Relaxed structures from a DFT study of an O vacancy near the interface of amorphous ZrO2 on amorphous Al2O3

They can include metastable forms and reference structures, such as a clean host or a free molecule. Learned potentials proposed many of the starting structures, and made any amorphous part.

A periodic cell (Al104O315Zr80, charge +1, net moment 1 μB), relaxed in HSE06:
499
Lattice="11 11 0 -11 11 0 0 0 23.5601" pbc="T T T"
O 0.724 4.518 0.145
Al 3.311 18.159 0.086
Zr 0.03 6.548 0.226
O 0.732 15.523 0.157
Zr 0.049 17.569 0.172
Zr 1.135 9.493 0.31
Zr -6.375 13.222 0.408
Zr 4.631 13.217 0.427
Zr 1.125 20.471 0.389
O -1.392 3.078 0.533
O 3.874 5.353 0.511
O 7.104 7.194 0.53
O -3.904 7.306 0.455
O 2.342 11.158 0.528
O -1.383 14.088 0.47
O -8.696 11.155 0.6
O 3.755 16.434 0.559
O -2.276 11.053 0.699
Zr 8.114 12.788 0.798
Zr -2.89 12.912 0.918
O -1.092 8.209 1.023
Zr -3.026 8.968 0.986
Zr 4.46 9.989 1.049
Zr 8.039 8.865 1.051
Zr -6.504 9.999 1.088
O -0.908 19.268 1.066
O 1.669 18.575 1.265
O 4.352 7.712 1.447
O -6.603 7.791 1.445
O 8.539 10.923 1.415
O 1.381 7.659 1.457
O -3.599 5.02 1.572
O 0.884 12.965 1.637
O -3.533 15.911 1.59
O 0.852 1.934 1.689
O 6.287 9.746 1.73
O -4.632 9.967 1.788
Zr 5.395 5.717 1.94
Zr -5.671 5.751 1.912
O 4.342 12.017 1.994
O -6.604 12.053 1.99
O -5.946 14.601 2.011
O 4.979 14.639 2.003
O -0.82 5.745 2.089
O -0.764 16.845 2.115
Zr -0.008 3.793 2.187
Zr 0.059 14.834 2.159
O 0.596 9.985 2.253
O 0.748 20.82 2.384
O 3.196 9.797 2.64
O -3.936 12.562 2.611
O 6.95 12.613 2.583
O -7.683 9.868 2.715
Zr 2.052 11.602 2.737
Zr -8.952 11.572 2.786
Zr -0.372 8.234 2.948
O -2.49 9.118 3.039
O 1.613 4.33 3.089
O 8.489 8.931 3.107
O 1.618 15.325 3.128
Zr -0.329 19.057 3.075
Zr 2.972 7.854 3.228
Zr -2.683 5.355 3.346
O -4.318 6.724 3.349
Zr 3 18.923 3.276
O 3.931 6.06 3.371
Zr 7.425 10.767 3.359
Zr -2.669 16.336 3.404
O 3.949 17.128 3.393
O -4.314 17.66 3.363
O -1.49 14.582 3.531
O -1.507 3.592 3.605
Zr -5.791 13.313 3.588
Zr 5.168 13.374 3.608
Zr -3.657 10.738 3.679
O 1.277 18.073 3.884
O 1.181 7.154 3.956
O -1.912 11.737 4.147
O -7.695 12.555 4.116
O 3.287 12.581 4.1
O -4.017 14.904 4.206
O 6.959 14.957 4.199
O -1.607 7.018 4.297
O 8.989 11.675 4.282
O -1.59 17.952 4.386
O -5.018 9.486 4.471
O 6.119 9.619 4.477
O -10.024 11.711 4.489
O 0.98 11.747 4.453
Zr 2.748 4.836 4.616
O -6.522 14.813 4.727
O 4.421 14.906 4.705
Zr 2.69 15.996 4.664
Zr -3.536 7.916 4.863
Zr 7.484 7.948 4.89
O -0.129 9.046 4.881
Zr -2.615 13.491 4.982
Zr 8.322 13.512 5.044
O -0.061 19.958 4.962
O 3.502 8.364 5.078
O -4.47 12.352 5.079
O -7.563 8.374 5.169
O 6.417 12.555 5.201
Zr -0.621 10.866 5.515
O -2.637 9.74 5.598
Zr 10.399 10.814 5.556
O 1.787 3.339 5.651
O -3.468 6.009 5.693
O 8.568 9.519 5.73
O 1.841 14.4 5.679
O -3.453 16.977 5.71
Zr 0.136 7.165 5.792
Zr -8.651 12.369 5.996
Zr 2.325 12.392 5.957
Zr -5.091 15.693 6.013
Zr 5.85 15.741 5.988
O 1.728 5.869 6.086
Zr 4.786 9.445 6.139
Zr -0.106 18.152 6.099
Zr -6.23 9.402 6.211
O 1.592 16.936 6.173
O -0.977 1.957 6.276
O -6.827 11.386 6.325
O 4.129 11.398 6.285
O -0.996 12.916 6.277
O -0.777 16.152 6.284
O -0.739 5.422 6.444
O 4.238 5.849 6.483
O 4.138 16.877 6.451
O -4.512 8.277 6.633
O 6.497 8.328 6.646
O -3.211 3.565 6.685
O -3.249 14.456 6.663
O -9.715 10.863 6.8
O 1.276 10.858 6.762
Zr 0.753 4.141 7.226
O -6.049 14.208 7.215
O 4.9 14.268 7.193
Zr 0.747 15.114 7.236
O 1.088 8.037 7.362
Zr 5.726 12.412 7.439
Zr -2.521 5.375 7.549
O -1.083 10.403 7.539
Zr -5.241 12.341 7.545
Zr -2.454 16.218 7.544
O 1.103 19.101 7.464
Zr -3.144 9.549 7.627
Zr 7.805 9.728 7.587
O 9.92 10.491 7.61
O 7.772 11.834 7.613
Zr 2.94 6.861 7.654
O -3.226 11.759 7.694
Zr 2.862 17.888 7.688
O -1.557 18.245 7.679
O -2.033 7.556 7.835
O 1.623 2.341 7.921
O 3.769 8.72 7.927
O 5.812 10.358 7.912
O 1.571 13.302 7.915
O -4.584 5.312 7.965
O -7.24 8.706 7.992
O -5.16 10.277 7.979
O -4.512 16.248 7.983
Zr -1.44 1.644 8.254
Zr -1.472 12.567 8.264
O -0.939 3.746 8.412
Zr 0.732 9.834 8.418
O -0.989 14.71 8.414
O 1.625 5.434 8.505
O 1.558 16.434 8.547
Zr 0.737 20.881 8.485
O -6.986 11.974 8.915
O 3.995 11.994 8.887
Zr -5.857 15.204 9.037
Zr 5.112 15.223 9.031
O 6.163 13.414 9.219
O -4.817 13.391 9.277
O 4.141 6.051 9.435
O 4.098 17.047 9.447
O 0.025 0.768 9.519
O 8.365 9.241 9.465
Zr 4.314 10.037 9.529
O -0.026 11.677 9.506
O -2.375 5.594 9.565
O -2.578 9.461 9.613
Zr -6.679 10.018 9.572
O -2.376 16.564 9.572
O 3.259 3.633 9.759
O -8.801 10.42 9.823
O 2.193 10.402 9.767
Zr -8.724 12.779 9.791
Zr 2.266 12.762 9.77
O 3.233 14.626 9.765
Zr -1.593 7.511 9.944
Zr -1.524 18.424 9.923
O 0.075 8.682 10.015
O -2.035 2.204 10.113
O -2.034 13.169 10.124
O 0.055 19.715 10.052
O -5.211 8.505 10.193
O 5.772 8.514 10.167
O 2.321 7.391 10.277
O 2.283 18.387 10.293
Zr 2.197 5.328 10.467
Zr 2.155 16.326 10.491
Zr -1.37 4.096 10.62
O 0.833 14.733 10.645
Zr -1.382 15.045 10.629
O 0.863 3.767 10.655
O 5.839 10.959 10.671
O -5.219 10.96 10.754
O -0.398 6.093 11.107
Zr -6.51 7.264 11.094
Zr 4.489 7.287 11.091
Zr 5.611 12.893 11.103
O 5.617 15.049 11.064
O -5.383 15.051 11.078
O -0.359 17.072 11.104
Zr 7.294 9.625 11.184
Zr -3.735 9.664 11.242
Zr -5.387 12.903 11.163
O 3.661 9.124 11.436
O 3.704 12.586 11.449
Zr -0.793 0.884 11.462
Zr 1.558 8.938 11.546
O -7.337 9.093 11.458
Zr -0.816 11.835 11.461
O -7.304 12.643 11.471
O -2.6 7.876 11.616
O -2.544 18.861 11.589
Zr 1.56 19.937 11.575
O 1.291 12.431 11.725
O 1.299 1.466 11.75
O 8.242 11.339 11.91
O -2.792 11.38 11.963
O -2.738 4.481 12.137
O -2.738 15.466 12.149
O -0.804 2.76 12.247
O 3.262 5.917 12.198
O -4.837 6.566 12.222
O 6.183 6.572 12.203
O 3.258 16.916 12.206
Al -4.459 4.836 12.279
O -0.046 10.096 12.293
O -0.814 13.72 12.254
Al -4.458 15.841 12.287
O -0.025 21.132 12.284
Al 0.898 3.206 12.373
Al 0.887 14.168 12.36
Al -0.224 6.294 12.868
Al -8.267 12.238 12.928
Al 2.731 12.211 12.909
O 6.47 13.099 12.921
Al -0.212 17.278 12.874
O 1.149 7.466 13.002
O -4.529 13.132 12.969
O 1.144 18.46 13.02
Al -3.461 7.362 13.144
Al -3.435 18.358 13.113
O 0.685 4.804 13.235
O -4.032 9.118 13.21
O 6.976 9.11 13.151
O 0.689 15.779 13.213
O -8.881 10.487 13.414
O 2.109 10.471 13.411
Al 8.115 12.343 13.502
Al -2.881 12.355 13.537
O 2.209 13.882 13.539
O 2.211 2.91 13.563
O -1.891 6.337 13.701
O -1.883 17.33 13.689
Al 2.754 6.592 13.806
O 4.24 11.648 13.831
O -6.746 11.654 13.822
O -1.167 11.749 13.848
O 9.831 11.768 13.831
Al 2.766 17.591 13.812
O -4.368 4.63 14.042
Al -2.581 4.572 14.135
O 3.562 8.191 14.134
Al -10.676 10.69 14.055
Al 0.318 10.666 14.072
O -4.37 15.639 14.051
Al -2.582 15.568 14.139
O -7.441 8.198 14.152
O -2.349 2.834 14.435
Al -7.416 10.03 14.44
Al 3.581 10.018 14.436
Al -5.378 12.54 14.423
Al 5.627 12.528 14.398
O -2.336 13.837 14.455
O 4.388 5.872 14.663
O -3.97 11.482 14.742
O 7.034 11.46 14.7
O 4.396 16.872 14.664
Al 6.859 9.685 14.83
Al 1.528 15.074 14.839
Al 1.51 4.095 14.855
O -4.226 7.327 14.927
O 6.785 7.34 14.9
Al -4.146 9.71 14.873
O 0.844 1.204 15.088
Al -0.785 2.132 15.084
O 0.855 12.187 15.089
Al -0.764 13.123 15.081
Al -6.09 7.541 15.193
Al 4.912 7.543 15.182
O 1.96 16.818 15.246
O 1.95 5.841 15.264
Al -5.591 15.627 15.308
Al 5.415 15.621 15.303
O 5.187 9.498 15.43
O -0.195 9.651 15.44
O -0.192 20.652 15.391
O -0.182 3.841 15.505
O -5.822 9.508 15.458
O -0.164 14.831 15.495
O -5.788 13.827 15.576
O 5.235 13.817 15.557
O 8.226 9.178 15.832
O -2.781 9.186 15.866
O -2.573 5.215 15.978
O -7.93 10.824 15.958
O 3.06 10.778 15.967
O -2.57 16.222 15.966
Al -2.804 7.313 16.099
Al -2.786 18.306 16.072
O 2.368 3.198 16.184
Al -8.83 12.347 16.233
Al 2.186 12.322 16.227
O 2.39 14.172 16.164
O -1.035 7.094 16.425
O -1.014 18.089 16.378
Al 9.32 10.424 16.536
O -1.38 12.221 16.477
O 9.614 12.225 16.485
Al -0.773 5.191 16.631
Al -1.673 10.425 16.567
Al -0.758 16.193 16.606
Al 0.034 8.471 16.739
Al 0.056 19.467 16.68
O 4.331 7.369 16.849
O -6.696 7.352 16.85
Al 2.23 6.255 17.004
Al 2.261 17.25 16.984
O -5.159 15.906 17.063
O 5.845 15.884 17.059
Al -6.667 10.318 17.183
Al 4.343 10.294 17.184
Al -5.517 13.418 17.34
Al 5.495 13.407 17.329
O 1.623 18.922 17.337
O 1.606 7.923 17.384
Al -3.371 4.658 17.51
O -5.703 11.739 17.495
O 5.282 11.733 17.461
O 7.237 13.849 17.541
O -3.778 13.878 17.529
Al -3.369 15.698 17.517
O 0.71 16.512 17.539
O 0.692 5.515 17.573
O -3.662 7.148 17.681
Al -2.518 12.683 17.693
Al 8.5 12.659 17.746
O -3.626 18.117 17.672
O -2.99 11.006 17.812
O 8.02 10.979 17.804
O -0.647 20.712 17.81
O -0.665 9.726 17.874
O -8.558 12.55 17.944
O 2.454 12.535 17.937
Al 2.496 3.39 17.974
Al -5.407 7.612 17.997
Al 5.628 7.611 17.988
Al 2.516 14.378 17.956
O -1.436 4.368 18.123
O 3.16 5.185 18.08
O -1.441 15.397 18.105
O 3.176 16.16 18.056
O -5.482 9.336 18.194
O 5.548 9.335 18.193
O -8.043 10.08 18.392
O 2.974 10.06 18.419
Al 4.865 4.98 18.613
O -6.631 14.171 18.58
O 4.389 14.157 18.583
Al 4.878 15.968 18.621
Al 2.104 8.666 18.918
Al -4.141 10.247 18.859
Al 6.89 10.235 18.883
Al 2.123 19.66 18.875
O 1.144 14.551 19.131
O 1.141 3.559 19.163
Al 0.137 16.068 19.216
O -1.888 2.046 19.323
O -3.401 5.114 19.252
Al 0.115 5.06 19.253
O 5.307 6.568 19.347
O -1.888 13.068 19.261
O -3.396 16.1 19.287
O -5.734 6.57 19.351
Al -2.987 6.953 19.438
Al -8.355 11.512 19.449
Al 2.658 11.509 19.444
Al -2.966 17.953 19.449
Al -0.326 21.38 19.422
Al -0.351 10.394 19.508
O -3.311 8.877 19.649
O -1.259 6.835 19.693
O 7.68 8.841 19.67
O -1.241 17.832 19.66
Al -2.214 3.824 19.776
O -10.175 11.641 19.759
O 0.834 11.639 19.761
Al -2.186 14.825 19.763
O 0.666 19.986 19.837
O 0.645 8.989 19.893
O 3.015 7.918 20.211
O 1.13 17.233 20.184
O 3.027 18.93 20.174
O 1.097 6.22 20.261
O -4.326 11.426 20.266
O 6.684 11.413 20.271
Al 0.96 2.316 20.407
Al 0.984 13.32 20.384
O -5.668 15.403 20.437
O 5.325 15.425 20.448
O -8.284 13.008 20.478
O 2.733 13.003 20.465
O 9.432 10.777 20.584
Al -2.745 12.255 20.609
Al -7.06 14.219 20.587
Al 3.958 14.215 20.583
Al 0.019 18.548 20.61
Al -0.01 7.548 20.662
O -1.561 10.889 20.722
Al 8.241 12.268 20.712
O -0.759 15.232 20.731
O -0.776 4.21 20.754
O -7.298 10.64 20.757
O 3.726 10.643 20.772
O 7.8 14.021 21.047
Al 2.697 17.318 21.016
Al 5.772 6.044 21.123
Al 2.676 6.31 21.05
O -3.766 6.983 21.123
O -3.128 13.959 21.086
Al -5.298 6.084 21.153
O -3.719 17.97 21.157
Al -3.775 8.719 21.337
O 2.971 4.537 21.38
Al 7.248 8.705 21.373
Al -7.063 8.887 21.385
Al 3.965 8.907 21.364
Al -5.768 11.271 21.431
Al 5.263 11.289 21.441
O 2.978 15.534 21.354
O -5.362 9.38 21.642
O -5.968 13.219 21.602
O 5.042 13.221 21.611
O 5.66 9.366 21.662
Al -4.622 14.423 21.802
Al 6.355 14.47 21.841
O 4.391 6.929 21.9
O -6.684 6.963 21.936
O 0.431 2.41 22.124
O 0.462 13.446 22.094
Al 9.504 10.619 22.333
O 0.065 19.062 22.315
O 0.122 8.048 22.368
O -2.653 9.322 22.518
Al -1.602 10.772 22.548
O 8.438 12.004 22.493
Al -0.646 14.87 22.538
O -4.544 16.024 22.535
Al -0.675 3.86 22.57
O -4.611 5.087 22.566
O 8.376 9.282 22.604
O 1.958 17.361 22.675
O 2.037 6.386 22.781
O -1.567 16.507 22.95
O -1.596 5.508 22.955
O 0.102 10.977 23.001
O -7.88 8.943 23.062
O 3.17 8.889 23.065
Al 2.5 15.562 23.12
O 0.035 21.945 23.098
Al 2.502 4.547 23.153
O -5.962 11.33 23.212
O 5.098 11.33 23.227
O 2.78 13.792 23.442
Al 1.242 1.533 23.516
O 2.757 2.773 23.475
Al -3.27 5.745 23.504
Al 3.546 7.078 23.525
Al 1.277 12.54 23.462
O -4.399 13.615 23.454
O 6.559 13.706 23.51
Al -3.236 16.665 23.526

A periodic cell (Al104O315Zr80), relaxed in HSE06:
499
Lattice="11 11 0 -11 11 0 0 0 23.5601" pbc="T T T"
Al 3.271 7.132 0.1
Al 3.291 18.143 0.087
O 0.708 4.495 0.173
Zr 0.028 6.539 0.204
O 0.703 15.516 0.158
Zr 0.021 17.559 0.166
Zr 1.07 9.475 0.344
Zr -6.377 13.216 0.393
Zr 4.616 13.222 0.425
Zr 1.122 20.465 0.391
O -1.397 3.073 0.535
O -3.853 7.288 0.476
O 7.105 7.252 0.493
O -1.399 14.071 0.481
O 3.735 5.406 0.566
O 2.309 11.137 0.591
O -8.704 11.152 0.59
O 3.733 16.418 0.561
Zr -2.873 12.797 0.736
Zr 8.114 12.79 0.808
O -2.189 10.937 0.887
Zr -2.949 8.951 1.02
O -0.921 8.261 1.065
Zr 8.04 8.896 1.054
Zr -6.477 9.98 1.074
Zr 4.451 9.972 1.055
O -0.903 19.28 1.063
O 1.655 7.56 1.29
O 1.668 18.56 1.266
O -6.603 7.769 1.433
O 4.365 7.755 1.439
O 8.556 10.937 1.424
O -3.599 5.006 1.586
O -3.578 15.987 1.579
O 0.865 1.945 1.692
O 6.296 9.787 1.734
O 0.859 12.949 1.663
O -4.614 9.904 1.769
Zr -5.678 5.752 1.904
Zr 5.338 5.768 1.889
O -6.636 12.046 1.978
O 4.343 12.046 2.001
O -5.987 14.631 1.98
O 4.98 14.651 2.007
O -0.804 5.809 2.117
O -0.785 16.854 2.106
Zr 0.008 3.805 2.19
Zr 0.02 14.808 2.151
O 0.716 9.845 2.36
O 0.771 20.801 2.391
O -3.989 12.516 2.504
O 6.958 12.623 2.596
O 3.297 9.838 2.717
O -7.663 9.854 2.698
Zr -8.917 11.575 2.767
Zr 2.074 11.583 2.752
O 1.589 4.335 3.142
Zr -0.391 8.142 3.065
O 8.488 8.936 3.109
O -2.487 9.049 3.092
O 1.593 15.316 3.113
Zr -0.346 19.047 3.068
Zr 2.955 7.896 3.248
Zr 2.981 18.922 3.257
Zr -2.706 5.34 3.369
O 3.917 6.102 3.371
O -4.339 6.709 3.374
O 6.656 6.684 3.37
Zr 7.412 10.772 3.381
Zr -2.706 16.346 3.368
O 3.929 17.13 3.385
Zr -5.78 13.345 3.538
O -1.527 3.583 3.571
Zr -3.647 10.771 3.615
Zr 5.169 13.38 3.602
O -1.493 14.619 3.56
O 1.192 7.164 3.944
O 1.264 18.063 3.895
O -1.904 11.749 4.124
O -7.677 12.553 4.11
O 3.288 12.587 4.113
O -4.034 14.898 4.179
O 6.946 14.941 4.209
O 9.015 11.681 4.25
O -1.637 6.983 4.362
O -1.602 17.952 4.384
O -5.002 9.506 4.47
O 6.103 9.604 4.475
O -10.01 11.715 4.472
O 0.983 11.734 4.463
Zr 2.736 4.918 4.644
Zr 2.665 15.985 4.628
O -6.536 14.846 4.696
O 4.41 14.914 4.703
Zr -3.542 7.93 4.863
Zr 7.475 7.946 4.876
O -0.174 8.991 4.992
O -4.453 12.358 5.021
Zr -2.615 13.502 4.965
Zr 8.333 13.494 5.016
O -0.07 19.953 4.959
O 3.49 8.354 5.137
O -7.56 8.387 5.156
O 6.436 12.509 5.178
Zr 10.405 10.814 5.539
Zr -0.619 10.869 5.506
O -2.631 9.78 5.592
O 1.852 3.361 5.677
O -3.481 5.993 5.708
O 8.544 9.561 5.705
O 1.83 14.398 5.677
O -3.471 16.977 5.701
Zr -0.043 7.149 6.02
Zr -8.65 12.374 5.963
Zr 2.329 12.397 5.961
Zr -5.114 15.7 5.982
Zr 5.844 15.743 5.99
O 1.647 5.906 6.13
Zr 4.788 9.447 6.141
Zr -0.094 18.154 6.083
Zr -6.232 9.419 6.187
O 1.61 16.932 6.169
O -0.974 1.935 6.268
O -0.756 5.199 6.297
O -6.835 11.396 6.319
O 4.131 11.406 6.3
O -1.007 12.921 6.268
O -0.771 16.168 6.296
O 4.186 5.84 6.452
O 4.169 16.899 6.474
O 6.505 8.325 6.648
O -3.263 14.473 6.647
O -3.235 3.499 6.68
O -4.471 8.314 6.656
O -9.708 10.857 6.784
O 1.268 10.877 6.774
Zr 0.768 4.124 7.221
O -6.077 14.231 7.205
O 4.896 14.265 7.195
Zr 0.759 15.131 7.236
O 1.135 8.081 7.416
Zr 5.744 12.416 7.436
Zr -2.474 5.281 7.506
Zr -5.281 12.384 7.548
Zr -2.471 16.238 7.523
O 1.112 19.096 7.457
Zr 2.916 6.887 7.639
O -1.605 7.339 7.62
Zr -3.186 9.709 7.569
Zr 7.813 9.715 7.578
O -1.099 10.451 7.555
O 9.93 10.476 7.597
O 7.783 11.819 7.628
O -3.245 11.815 7.698
Zr 2.881 17.895 7.683
O -1.573 18.273 7.66
O 1.596 2.314 7.926
O 3.794 8.72 7.949
O 5.823 10.363 7.915
O 1.57 13.316 7.924
O -4.547 5.286 7.968
O -7.227 8.722 7.988
O -5.175 10.32 7.957
O -4.535 16.267 7.966
Zr -1.433 1.622 8.243
Zr -1.449 12.603 8.261
O -0.951 3.737 8.413
Zr 0.733 9.865 8.431
O -0.979 14.721 8.41
O 1.596 5.451 8.521
O 1.572 16.449 8.55
Zr 0.748 20.88 8.467
O -6.974 11.997 8.922
O 4.009 12.007 8.899
Zr -5.869 15.233 9.033
Zr 5.131 15.23 9.027
O 6.177 13.42 9.217
O -4.823 13.425 9.265
O 4.121 6.064 9.437
O 0.015 0.747 9.523
O -2.368 5.596 9.532
O 8.374 9.247 9.471
O -2.626 9.271 9.481
Zr 4.323 10.043 9.526
O -0.024 11.7 9.514
O 4.114 17.056 9.454
Zr -6.677 10.031 9.574
O -2.375 16.575 9.553
O 3.252 3.635 9.757
O -8.793 10.434 9.808
O 2.199 10.42 9.768
Zr -8.74 12.785 9.792
Zr 2.282 12.777 9.774
O 3.243 14.636 9.764
Zr -1.53 7.455 9.901
Zr -1.521 18.435 9.915
O 0.072 8.704 10.029
O 0.068 19.711 10.045
O -2.036 2.191 10.107
O -2.036 13.184 10.118
O -5.224 8.515 10.197
O 5.775 8.515 10.174
O 2.31 7.399 10.31
O 2.301 18.392 10.311
Zr 2.18 5.333 10.47
Zr 2.171 16.326 10.491
O 0.863 3.742 10.644
Zr -1.376 4.074 10.607
O 0.843 14.744 10.646
Zr -1.381 15.061 10.621
O -5.167 10.968 10.714
O 5.844 10.96 10.675
O -0.363 6.075 11.089
Zr -6.517 7.276 11.104
Zr 4.477 7.294 11.094
Zr -5.399 12.906 11.143
Zr 5.62 12.895 11.1
O 5.619 15.05 11.061
O -5.393 15.059 11.075
O -0.364 17.074 11.101
Zr -3.703 9.627 11.193
Zr 7.294 9.619 11.183
O 3.665 9.138 11.437
Zr -0.799 0.871 11.461
O -7.337 9.117 11.458
Zr -0.798 11.855 11.465
O -7.308 12.615 11.47
O 3.714 12.604 11.458
O -2.539 7.86 11.584
Zr 1.563 8.949 11.561
O -2.539 18.858 11.588
Zr 1.559 19.942 11.579
O 1.304 12.445 11.726
O 1.292 1.455 11.752
O -2.76 11.342 11.926
O 8.24 11.338 11.913
O -2.736 4.479 12.118
O -2.741 15.469 12.129
O -0.811 2.755 12.237
O 3.266 5.912 12.201
O -4.815 6.573 12.202
O 6.182 6.581 12.197
O -0.809 13.734 12.25
O 3.267 16.912 12.214
Al -4.454 4.842 12.268
O -0.038 10.114 12.297
Al -4.458 15.851 12.274
O -0.035 21.122 12.288
Al 0.892 3.196 12.369
Al 0.892 14.18 12.364
Al -0.211 6.287 12.858
Al -8.271 12.229 12.931
Al 2.739 12.22 12.914
O -4.532 13.105 12.945
O 6.471 13.101 12.922
Al -0.212 17.279 12.871
O 1.147 7.467 13.004
O 1.145 18.461 13.018
Al -3.427 7.356 13.116
Al -3.432 18.357 13.116
O 0.69 4.796 13.222
O -4.003 9.11 13.162
O 6.984 9.11 13.153
O 0.693 15.785 13.217
O -8.886 10.479 13.407
O 2.111 10.481 13.409
Al -2.883 12.341 13.514
Al 8.115 12.344 13.501
O 2.207 13.885 13.549
O 2.206 2.9 13.558
O -1.877 6.324 13.68
O -1.88 17.319 13.683
Al 2.764 6.588 13.809
O -6.762 11.66 13.844
O 4.242 11.652 13.835
O 9.833 11.768 13.83
Al 2.771 17.587 13.82
O -1.173 11.755 13.851
O -4.361 4.645 14.03
O -4.364 15.651 14.034
Al -2.577 4.571 14.13
O -7.44 8.194 14.144
O 3.56 8.194 14.131
Al -10.68 10.683 14.06
Al 0.316 10.677 14.078
Al -2.581 15.566 14.133
O -2.347 2.834 14.43
Al -7.42 10.022 14.438
Al 3.579 10.021 14.436
Al -5.374 12.531 14.428
Al 5.627 12.534 14.403
O -2.349 13.832 14.44
O 4.397 5.886 14.662
O -3.964 11.463 14.709
O 7.036 11.465 14.699
O 4.402 16.888 14.672
Al -4.132 9.691 14.839
Al 6.859 9.692 14.829
Al 1.517 15.069 14.848
Al 1.517 4.08 14.854
O -4.206 7.344 14.905
O 6.788 7.34 14.9
O 0.843 1.192 15.095
Al -0.785 2.125 15.088
O 0.84 12.193 15.1
Al -0.788 13.12 15.101
Al -6.079 7.558 15.195
Al 4.915 7.555 15.186
O 1.958 5.824 15.256
Al -5.578 15.642 15.3
Al 5.426 15.637 15.298
O 1.958 16.813 15.253
O -5.81 9.506 15.423
O 5.186 9.501 15.421
O -0.193 9.655 15.434
O -0.199 20.643 15.392
O -0.18 3.834 15.494
O 5.233 13.843 15.538
O -5.769 13.853 15.544
O -0.18 14.833 15.492
O 8.22 9.183 15.835
O -2.773 9.191 15.852
O -2.574 5.213 15.967
O -7.961 10.771 15.961
O 3.044 10.773 15.961
O -2.581 16.214 15.971
Al -2.799 7.325 16.099
Al -2.803 18.315 16.093
O 2.374 3.176 16.179
Al -8.822 12.32 16.237
Al 2.175 12.318 16.236
O 2.378 14.172 16.175
O -1.031 7.091 16.407
O -1.029 18.086 16.387
Al 9.311 10.422 16.544
O -1.395 12.234 16.511
O 9.598 12.221 16.485
Al -0.777 5.186 16.619
Al -1.684 10.432 16.581
Al -0.78 16.182 16.614
Al 0.034 8.474 16.731
Al 0.047 19.462 16.685
O -6.651 7.395 16.859
O 4.337 7.381 16.851
Al 2.223 6.244 17.001
Al 2.22 17.232 16.995
O -5.156 15.89 17.064
O 5.847 15.887 17.058
Al -6.658 10.311 17.176
Al 4.336 10.31 17.181
Al -5.516 13.442 17.315
Al 5.485 13.433 17.311
O 1.616 18.912 17.339
O 1.606 7.915 17.365
O -5.751 11.774 17.363
O 5.262 11.762 17.391
Al -3.366 4.657 17.507
O -3.772 13.855 17.541
O 7.231 13.851 17.529
Al -3.366 15.656 17.515
O 0.685 16.497 17.547
O 0.689 5.498 17.552
O -3.646 7.152 17.682
Al 8.483 12.653 17.748
O -3.648 18.155 17.681
O -2.993 10.986 17.824
O 8.013 10.971 17.822
Al -2.512 12.664 17.778
O -0.651 20.71 17.812
O -0.665 9.718 17.869
O -8.559 12.534 17.946
O 2.453 12.529 17.943
Al 2.503 3.377 17.971
Al 5.614 7.638 18.006
Al -5.377 7.65 18.015
Al 2.518 14.37 17.968
O -1.446 4.363 18.111
O 3.167 5.177 18.065
O -1.449 15.36 18.107
O 3.17 16.174 18.058
O -5.444 9.381 18.206
O 5.546 9.366 18.197
O -8.027 10.067 18.401
O 2.97 10.059 18.407
Al 4.874 4.988 18.624
O -6.625 14.169 18.584
O 4.384 14.17 18.578
Al 4.879 15.989 18.622
Al 2.106 8.658 18.902
Al -4.082 10.229 18.93
Al 6.903 10.217 18.916
Al 2.126 19.651 18.878
O 1.135 3.548 19.148
O 1.145 14.54 19.14
Al 0.112 5.055 19.238
Al 0.125 16.042 19.229
O -1.907 2.047 19.323
O -3.408 5.104 19.251
O -3.406 16.105 19.26
O -5.711 6.587 19.356
O 5.292 6.586 19.36
O -1.915 13.054 19.355
Al -0.326 21.375 19.426
Al -2.989 6.935 19.457
Al -0.361 10.376 19.521
Al -8.349 11.5 19.455
Al 2.651 11.493 19.453
Al -3.002 17.937 19.464
O -1.259 6.803 19.682
O -3.309 8.828 19.688
O 7.655 8.822 19.711
O -1.272 17.835 19.669
Al -2.217 3.823 19.778
O -10.172 11.631 19.763
O 0.833 11.624 19.764
Al -2.211 14.824 19.785
O 0.662 19.977 19.833
O 0.65 8.972 19.874
O 1.111 6.222 20.197
O 3.02 7.914 20.187
O 1.118 17.23 20.173
O 3.025 18.92 20.18
O -4.316 11.431 20.284
O 6.671 11.407 20.283
Al 0.963 2.312 20.403
Al 0.979 13.301 20.392
O -5.682 15.429 20.445
O 5.313 15.434 20.45
O -8.284 13.001 20.47
O 2.733 12.995 20.462
Al -0.005 7.533 20.639
O 9.425 10.78 20.576
Al -7.058 14.213 20.576
Al 3.951 14.215 20.585
Al 0.001 18.54 20.603
O -1.573 10.819 20.704
Al 8.229 12.27 20.719
O -0.766 15.242 20.733
O -0.775 4.203 20.752
O -7.284 10.634 20.765
O 3.715 10.623 20.772
Al -2.732 12.274 20.809
Al 2.675 6.305 21.032
Al 2.68 17.309 21.02
O 7.793 14.027 21.052
O -3.161 14.051 21.112
Al -5.303 6.082 21.169
Al 5.688 6.077 21.176
O -3.753 6.951 21.16
O -3.756 17.942 21.183
O 2.967 4.522 21.364
Al -3.756 8.691 21.391
Al 7.223 8.679 21.416
Al -7.058 8.88 21.39
Al 3.936 8.871 21.397
Al -5.743 11.266 21.432
Al 5.24 11.271 21.449
O 2.962 15.525 21.358
O -5.975 13.221 21.597
O 5.034 13.222 21.61
O -5.354 9.354 21.653
O 5.638 9.353 21.695
Al -4.66 14.463 21.826
O -6.696 6.95 21.942
O 4.298 6.947 21.948
Al 6.346 14.463 21.85
O 0.428 2.405 22.12
O 0.461 13.446 22.099
O 0.077 8.022 22.347
Al 9.504 10.623 22.325
O 0.048 19.05 22.308
O 8.441 12.008 22.494
Al -0.677 14.85 22.536
Al -0.68 3.844 22.573
O -4.635 5.075 22.59
O -2.641 9.31 22.566
O 8.376 9.292 22.602
Al -1.655 10.834 22.562
O -4.655 16.064 22.595
O 1.936 6.328 22.691
O 1.937 17.349 22.674
O -1.597 5.487 22.961
O 0.085 10.986 23.029
O -1.602 16.5 22.95
Al 2.475 4.54 23.133
O -7.884 8.933 23.063
O 3.09 8.92 23.061
Al 2.472 15.545 23.124
O 0.033 21.937 23.094
O -5.935 11.322 23.213
O 5.061 11.333 23.23
Al 1.247 1.537 23.515
O 2.75 2.771 23.454
Al -3.272 5.723 23.511
Al 1.241 12.515 23.483
O -4.446 13.674 23.467
O 6.552 13.694 23.513
O 2.756 13.777 23.455
Al -3.279 16.702 23.501
